Relaxed structures from a DFT study of interstitial O near the interface of amorphous SiO2 on amorphous InGaZnO4

They can include metastable forms and reference structures, such as a clean host or a free molecule. Learned potentials proposed many of the starting structures, and made any amorphous part.

A periodic cell (Ga40In40O301Si70Zn40, charge -2), relaxed in HSE06:
491
Lattice="11 11 0 -11 11 0 0 0 26.3236" pbc="T T T"
O -6.293 10.289 0.044
Si -1.742 10.113 0.116
Si 8.872 10.103 0.088
O -4.106 15.528 0.116
O -4.195 4.392 0.224
O -3.429 9.983 0.156
O 4.424 10.004 0.27
O 5.752 12.819 0.318
O -1.338 11.593 0.433
O -4.378 12.893 0.42
O 4.395 15.114 0.352
O 1.446 7.39 0.528
O -6.395 14.851 0.475
O 1.62 18.454 0.548
Zn -2.246 13.195 0.639
O -8.507 13.386 0.583
Zn 0.354 5.725 0.683
O -8.929 10.29 0.747
Ga -4.775 11.144 0.733
O 8.535 11.594 0.676
O 2.175 13.419 0.687
Zn 0.37 16.867 0.67
O 1.795 10.329 0.797
Ga 6.604 11.345 0.768
Zn -1.475 2.2 0.904
In 5.338 5.801 0.915
In -5.564 5.859 1.011
O -1.526 6.086 1.038
O -1.547 17.138 1.033
O -4.328 7.514 1.192
O 6.4 7.537 1.162
O -1.061 9.091 1.193
O -1.437 20.158 1.161
O 0.113 1.896 1.893
Zn 2.988 3.873 1.899
Ga 0.881 8.774 1.867
Zn 2.997 14.877 1.894
In -2.639 18.627 1.851
In -2.357 7.635 2
Ga 1.248 19.73 1.971
In -9.094 11.981 2.054
O 1.127 4.715 2.225
In 1.847 11.989 2.187
O -1.99 14.229 2.24
O 1.031 15.726 2.182
O -1.911 3.436 2.389
Zn 4.59 9.432 2.37
O 6.142 10.81 2.44
O -4.902 10.832 2.524
O 4.311 5.43 2.692
O 4.37 16.387 2.732
O 2.656 8.464 2.784
Zn -6.288 9.384 2.772
O -8.119 8.469 2.886
Ga -0.336 14.625 2.882
Ga -0.136 3.455 2.973
O 0.147 18.56 3.043
O -0.094 7.532 3.085
O -10.16 10.286 3.156
O 0.715 10.272 3.178
O -7.48 10.946 3.179
O 3.506 10.934 3.21
O 6.03 13.84 3.196
O -4.982 13.942 3.175
O 0.388 13.005 3.293
O -7.898 13.502 3.316
O 3.102 13.545 3.374
Zn 7.901 13.515 3.493
Zn -3.156 13.506 3.573
Zn 3.681 7.061 3.726
O 8.171 8.554 3.693
O -2.836 8.65 3.769
Zn 7.456 10.337 3.838
In -6.066 12.317 3.835
Ga 5.616 15.502 3.832
Ga -5.426 15.604 3.81
Zn 3.739 17.957 3.795
Zn 0.815 5.953 3.861
In 5.041 12.175 3.914
O -3.941 16.692 3.925
Zn 0.853 16.922 3.887
O -3.94 5.632 3.954
Ga 2.28 9.838 4.096
Zn -3.731 10.345 4.102
O 5.14 8.314 4.158
Ga -8.659 9.96 4.233
O 8.639 11.853 4.244
O -5.773 8.162 4.256
O 0.653 2.438 4.367
O -2.521 11.848 4.405
O -0.587 4.681 4.531
O -0.637 15.579 4.492
In -0.297 0.623 4.706
In -0.36 11.617 4.663
In -0.98 19.188 4.692
In -1.012 8.222 4.83
O 2.429 6.197 4.939
Zn -4.102 7.383 4.922
Zn 6.824 7.466 4.857
O 2.46 17.121 4.947
Ga 2.58 13.234 5.12
Ga -8.577 13.285 5.07
O 6.202 10.946 5.242
In -2.493 4.96 5.345
O -5.265 10.922 5.331
O 1.775 11.593 5.342
In -2.585 16.014 5.408
O -9.021 11.468 5.452
O 4.812 15.594 5.488
O -6.16 15.765 5.488
O -3.688 14.218 5.629
O 7.345 14.204 5.625
O -8.217 8.962 5.703
O 2.664 9.052 5.681
O -6.703 13.15 5.716
O -0.356 20.824 5.71
O -0.324 9.868 5.782
O 4.275 12.878 5.82
O -2.332 18.019 5.847
O -2.354 6.973 5.881
Zn 5.06 9.36 5.878
Zn -6.092 9.105 6
Zn -0.064 3.546 6.135
O 0.242 18.039 6.062
O 0.219 7.09 6.154
O 1.899 14.575 6.23
Ga 3.189 5.044 6.288
O -0.79 12.911 6.307
Zn -0.084 14.724 6.306
Ga 3.19 15.971 6.304
O -0.923 1.786 6.427
O 1.968 3.602 6.404
In 7.944 12.26 6.356
Ga 1.935 7.567 6.501
In -2.927 12.406 6.509
Ga 1.936 18.53 6.506
Ga -5.371 14.574 6.744
Ga 5.718 14.559 6.755
O 6.25 7.968 6.899
O -4.763 7.893 6.965
Ga -6.331 11.825 6.997
O -2.82 10.454 7.222
In 1.958 10.519 7.186
O -1.53 4.774 7.315
O -1.497 15.828 7.28
O 3.055 6.449 7.448
In -8.898 10.502 7.354
O 8.219 10.506 7.411
Ga -0.972 6.626 7.515
O 4.287 10.172 7.507
Ga 4.504 11.993 7.532
O 3.03 17.382 7.457
Ga -0.96 17.683 7.458
Zn -0.96 9.842 7.619
O -6.66 10.111 7.618
O -4.88 12.774 7.643
O 6.126 12.855 7.597
Zn -0.903 20.873 7.577
O -4.398 4.92 7.745
O -4.35 15.946 7.673
Ga -3.463 8.848 7.839
Ga 7.567 8.848 7.831
O 4.011 14.884 7.899
O -6.906 14.975 7.914
O -7.972 12.269 7.997
O 2.759 12.265 8.117
O 1.645 8.674 8.195
O 1.632 19.623 8.159
Ga 2.494 2.97 8.348
Zn 5.684 6.639 8.333
O -1.773 8.144 8.286
O -1.739 19.166 8.267
Zn -0.616 1.687 8.397
Zn -5.265 6.629 8.44
Zn -0.557 12.72 8.366
O -2.436 13.283 8.428
O -10.617 10.999 8.488
O 0.315 11.012 8.454
O 8.471 13.22 8.505
Ga 2.429 14.013 8.462
Ga -2.968 4.042 8.582
Ga -3.023 15.034 8.608
O 0.648 3.191 8.815
O 0.389 6.168 8.796
O 0.614 14.298 8.753
O 0.38 17.204 8.767
In 2.308 6.982 9.392
Ga 6.786 12.513 9.404
In 2.312 17.977 9.397
O 4.385 7.649 9.498
O -6.633 7.654 9.53
O 6.848 9.128 9.528
O -4.134 9.182 9.531
Ga -4.424 12.463 9.495
Ga -0.161 4.647 9.627
In 4.746 9.642 9.611
Ga -0.201 15.724 9.633
In -6.253 9.64 9.729
O 5.025 11.723 9.678
Zn -6.179 15.122 9.812
Zn 4.838 15.085 9.814
O -4.388 14.301 9.919
O -2.034 15.869 9.94
O -2.005 4.858 9.954
Zn 0.964 9.655 9.966
O 6.621 14.323 9.952
Zn 0.914 20.647 10.008
O -5.969 11.632 10.088
O -7.858 14.001 10.207
O 3.137 14.001 10.258
O -4.693 17.123 10.437
O -4.663 6.185 10.453
O 3.494 5.578 10.576
O 3.523 16.552 10.566
O 2.884 10.122 10.746
In -2.637 9.721 10.826
In 8.325 9.713 10.83
O -8.209 10.116 10.77
O 10.285 10.35 10.85
O 7.637 11.73 10.849
O -3.268 11.764 10.753
O -0.663 10.33 10.855
In -7.82 12.12 11.033
In 3.222 12.111 11.024
O 1.406 7.997 11.098
O 1.377 18.974 11.082
Ga -3.026 5.829 11.21
Ga -3.055 16.831 11.21
O 0.549 4.959 11.322
Ga -6.201 6.739 11.323
Ga 4.796 6.741 11.305
O 0.55 15.969 11.312
O -1.175 13.486 11.448
O -1.217 2.486 11.454
Zn 2.375 4.25 11.477
Zn 2.383 15.278 11.512
O -1.978 7.256 11.663
O -1.994 18.243 11.671
In -3.207 13.665 11.765
In 7.753 13.678 11.785
Ga -0.393 0.884 11.853
Ga -0.367 11.872 11.85
O 1.303 1.575 12.016
O 1.33 12.556 12.007
O -6.253 8.482 12.081
O 4.747 8.459 12.092
In 0.145 6.887 12.333
In 0.132 17.889 12.34
O -5.209 13.494 12.384
O 5.743 13.5 12.374
Zn -0.411 3.826 12.611
O -3.386 4.638 12.578
Zn -0.394 14.823 12.618
O -3.357 15.621 12.568
In -8.309 8.914 12.707
In 2.703 8.897 12.717
O -3.434 9.492 12.729
O 7.558 9.467 12.743
O 4.593 5.693 13.073
O 3.646 12.136 13.104
O -7.357 12.15 13.108
O 4.583 16.71 13.08
O 2.48 4.157 13.428
O 2.207 6.842 13.387
O -1.042 11.022 13.414
O 9.95 11.026 13.416
O 2.202 17.854 13.37
Zn -2.481 7.927 13.478
Ga -5.237 9.209 13.52
Ga 5.758 9.196 13.522
O 2.477 15.166 13.453
Zn -2.49 18.912 13.494
O -0.766 5.484 13.645
Zn 7.933 11.197 13.634
Si -5.839 12.543 13.565
Si 5.159 12.541 13.568
O -0.592 8.36 13.704
O -5.037 11.128 13.7
O 5.96 11.126 13.676
Zn -3.062 11.202 13.654
O -0.719 16.473 13.664
O -0.6 19.364 13.695
O -9.625 10.092 13.785
O 1.384 10.092 13.784
Si 3.14 5.604 13.878
In -4.999 15.22 13.875
In 5.989 15.232 13.893
Si 3.129 16.624 13.886
In 1.937 2.082 14.002
O -2.735 13.08 13.98
In 1.937 13.055 14.006
O 8.247 13.076 13.982
O -0.122 2.684 14.159
Si -0.154 9.847 14.158
O -0.11 13.67 14.162
Si -0.163 20.849 14.152
O -4.27 7.825 14.419
O 6.706 7.811 14.432
O -6.9 9.218 14.523
O 4.093 9.237 14.523
O 5.174 13.547 14.802
O -5.834 13.552 14.798
Si -1.525 2.524 14.961
Si -1.513 13.52 14.966
Si -1.246 5.423 15.183
Si -1.227 16.427 15.193
O -2.322 17.62 15.417
O -1.929 3.998 15.518
O -4.66 5.363 15.503
O 3.421 5.616 15.474
O -2.323 6.621 15.457
O -1.897 14.997 15.529
O -4.639 16.332 15.497
O 3.4 16.663 15.48
Si -3.963 6.764 15.628
Si -3.961 17.741 15.622
O -0.661 9.997 15.71
O -0.673 20.99 15.702
O -8.862 13.028 15.974
O 2.096 12.985 15.984
O 0.049 5.608 16.116
Si -6.937 9.694 16.081
Si 4.067 9.711 16.082
O -1.277 1.52 16.201
O -1.291 12.515 16.209
O 0.033 16.661 16.159
O -5.617 10.594 16.308
O 5.361 10.655 16.282
O -8.244 10.526 16.508
O 2.747 10.504 16.548
O 7.88 10.775 16.526
O -3.109 10.737 16.574
Si -1.504 10.982 16.67
Si 9.489 10.987 16.651
Si 3.602 5.124 17.007
O 4.361 14.751 17.033
Si 3.586 16.144 17.003
O -4.341 7.431 17.051
O 6.692 7.386 17.06
O -6.79 8.461 17.104
O 4.272 8.476 17.085
Si -8.514 12.01 17.136
O -6.593 14.75 17.088
Si 2.468 11.994 17.164
Si -4.505 11.181 17.293
Si 6.491 11.224 17.258
O -4.682 12.784 17.417
O 6.306 12.823 17.417
O 2.106 4.969 17.636
Si 0.571 5.468 17.618
O 2.1 16.003 17.65
Si 0.566 16.499 17.657
O 4.465 6.129 17.945
Si -5.737 7.511 17.87
Si 5.292 7.505 17.864
Si -6.03 13.529 17.949
Si 4.942 13.56 17.924
O -7.208 12.425 18.019
O 3.784 12.439 18.016
O 4.474 17.115 17.952
O -1.04 10.739 18.187
O 9.953 10.723 18.167
O -9.726 11.939 18.201
O 0.484 6.959 18.254
O 1.282 11.932 18.264
O 0.477 17.975 18.328
O -0.393 4.483 18.476
O -0.376 15.484 18.5
O 6.404 10.572 18.734
O -4.635 10.562 18.785
Si -0.064 0.679 19.026
Si -0.073 11.685 19.074
O -0.933 2.019 19.275
O -5.298 8.087 19.328
O 5.744 8.097 19.313
O -0.929 13.036 19.329
O -5.632 14.08 19.426
O 5.308 14.165 19.385
O 2.521 8.062 19.559
Si -0.645 3.521 19.748
Si 1.081 7.338 19.689
O 2.498 19.05 19.677
Si -0.64 14.546 19.787
Si 1.038 18.356 19.778
Si -5.226 9.601 19.932
Si 5.787 9.631 19.878
O 4.234 9.935 20.241
O 3.147 4.025 20.425
O -6.763 9.909 20.369
O -10.682 11.005 20.431
O 1.282 5.973 20.514
O 0.1 8.348 20.48
O 0.254 10.983 20.482
O 3.105 15.133 20.46
O 0.054 19.386 20.541
O 1.179 17.004 20.633
O 0.684 3.44 20.653
O -1.85 4.055 20.702
O 0.676 14.459 20.711
Si -6.277 14.842 20.674
Si 4.683 14.905 20.654
O -1.851 15.136 20.707
Si 3.269 8.778 20.808
O 5.308 5.341 20.872
Si -7.759 8.772 20.927
O 5.296 16.39 20.884
Si 1.767 4.541 21.05
Si 1.727 15.582 21.139
Si 0.561 9.656 21.331
O -4.375 9.773 21.282
O 6.578 9.861 21.252
Si 0.525 20.714 21.356
O 4.028 7.624 21.661
O 2.131 9.501 21.693
O -7.003 7.62 21.793
O -8.922 9.502 21.787
O -6.03 13.992 22.024
O 4.932 14.015 21.97
Si -6.017 6.381 22.121
Si 5.007 6.405 22.052
Si -2.204 3.894 22.273
Si -2.178 15.032 22.289
O 6.451 6.99 22.437
O 7.521 13.931 22.448
O -3.459 14.085 22.507
O 1.877 4.696 22.637
O -4.586 6.956 22.552
O -0.206 9.71 22.724
O 1.862 15.726 22.73
O -0.334 20.912 22.685
Si -4.263 10.36 22.802
Si 6.541 10.392 22.801
O -4.879 11.855 22.913
O -2.537 5.333 22.959
O -2.151 7.955 22.962
O -2.668 10.545 23.044
O 5.908 11.876 22.979
Si -4.865 13.455 23.002
Si 6.059 13.474 22.986
O -0.866 14.485 23.05
O -2.471 16.484 22.996
O -0.915 3.351 23.08
O 8.121 10.63 23.114
O -2.167 19.11 23.096
O 4.318 5.575 23.289
Si -3.187 6.774 23.304
O 4.324 16.483 23.32
Si -3.217 17.907 23.313
Si -1.599 9.412 23.437
Si 9.309 9.623 23.472
Si 2.897 4.98 23.837
O 5.806 9.351 23.754
O -4.913 9.389 23.89
Si 2.915 15.924 23.924
O 5.816 14.152 24.434
O -5.168 13.951 24.514
Si -0.476 3.39 24.645
O 3.016 3.548 24.595
Si -0.498 14.458 24.632
O 2.938 14.456 24.64
O 2.245 6.177 24.722
O 0.736 2.34 24.872
O -3.47 6.748 24.908
O 0.629 13.33 24.874
O 2.414 17.16 24.86
O -3.583 17.855 24.891
O 2.61 8.942 25.048
O -8.155 8.959 25.015
O -1.34 9.451 25.016
O 9.667 9.892 25.026
O -8.11 11.75 24.974
O 2.798 11.722 25.13
O -0.221 4.888 25.236
Si -8.697 13.263 25.323
O -1.944 14.195 25.348
O -0.17 15.937 25.256
Si 2.165 13.22 25.4
O -1.828 3.013 25.493
In -4.779 8.415 25.648
In 5.768 8.491 25.598
Si 2.586 7.435 25.683
In -2.345 16.293 25.695
Si 2.804 18.479 25.72
Si -7.875 10.363 25.826
In -2.39 5.09 25.851
Si 2.929 10.291 25.946
Si 5.67 14.291 26.049
O 4.15 7.144 26.107
Si -5.067 14.244 26.1
O -6.636 7.29 26.191
O 7.254 9.818 26.181
